Relaxed crystal structures

K2Zn3Sb3 (P63/mcm), relaxed in r2SCAN+rVV10:
{"group": "P6_3/mcm", "cell": {"a": 7.675, "c": 10.756}, "sites": [["K", "4d", "1/3", "2/3", 0], ["Zn", "6g", 0.3295, 0, 0.25], ["Sb", "6g", 0.6645, 0, 0.25]]}

K2Pt3Sb3 (P63/mcm), relaxed in r2SCAN+rVV10:
{"group": "P6_3/mcm", "cell": {"a": 7.096, "c": 11.707}, "sites": [["K", "4d", "1/3", "2/3", 0], ["Pt", "6g", 0.2262, 0, 0.25], ["Sb", "6g", 0.5837, 0, 0.25]]}

K2Ir3Sb3 (P63/mcm), relaxed in r2SCAN+rVV10:
{"group": "P6_3/mcm", "cell": {"a": 6.962, "c": 11.705}, "sites": [["K", "4d", "1/3", "2/3", 0], ["Ir", "6g", 0.2209, 0, 0.25], ["Sb", "6g", 0.582, 0, 0.25]]}

K2Ba3Sb3 (P63/mcm), relaxed in r2SCAN+rVV10:
{"group": "P6_3/mcm", "cell": {"a": 10.413, "c": 7.098}, "sites": [["K", "4d", "1/3", "2/3", 0], ["Ba", "6g", 0.3024, 0, 0.25], ["Sb", "6g", 0.6381, 0, 0.25]]}

Ba5Sn3 (P63/mcm), relaxed in r2SCAN+rVV10:
{"group": "P6_3/mcm", "cell": {"a": 10.4, "c": 7.497}, "sites": [["Ba", "4d", "1/3", "2/3", 0], ["Ba", "6g", 0.2825, 0, 0.25], ["Sn", "6g", 0.6206, 0, 0.25]]}

Ba2Ca3Sb3 (P63/mcm), relaxed in r2SCAN+rVV10:
{"group": "P6_3/mcm", "cell": {"a": 9.414, "c": 7.608}, "sites": [["Ba", "4d", "1/3", "2/3", 0], ["Ca", "6g", 0.25, 0, 0.25], ["Sb", "6g", 0.6224, 0, 0.25]]}

Mg2Zr3Sb3 (P63/mcm), relaxed in r2SCAN+rVV10:
{"group": "P6_3/mcm", "cell": {"a": 8.351, "c": 5.797}, "sites": [["Mg", "4d", "1/3", "2/3", 0], ["Zr", "6g", 0.2395, 0, 0.25], ["Sb", "6g", 0.604, 0, 0.25]]}

Cs2Ir3Sb3 (P63/mcm), relaxed in r2SCAN+rVV10:
{"group": "P6_3/mcm", "cell": {"a": 6.968, "c": 13.054}, "sites": [["Cs", "4d", "1/3", "2/3", 0], ["Ir", "6g", 0.2208, 0, 0.25], ["Sb", "6g", 0.582, 0, 0.25]]}

Ba2Sr3Sb3 (P63/mcm), relaxed in r2SCAN+rVV10:
{"group": "P6_3/mcm", "cell": {"a": 9.742, "c": 7.618}, "sites": [["Ba", "4d", "1/3", "2/3", 0], ["Sr", "6g", 0.2542, 0, 0.25], ["Sb", "6g", 0.6155, 0, 0.25]]}

Cs2Co3Sb3 (P63/mcm), relaxed in r2SCAN+rVV10:
{"group": "P6_3/mcm", "cell": {"a": 6.756, "c": 13.282}, "sites": [["Cs", "4d", "1/3", "2/3", 0], ["Co", "6g", 0.2102, 0, 0.25], ["Sb", "6g", 0.5764, 0, 0.25]]}
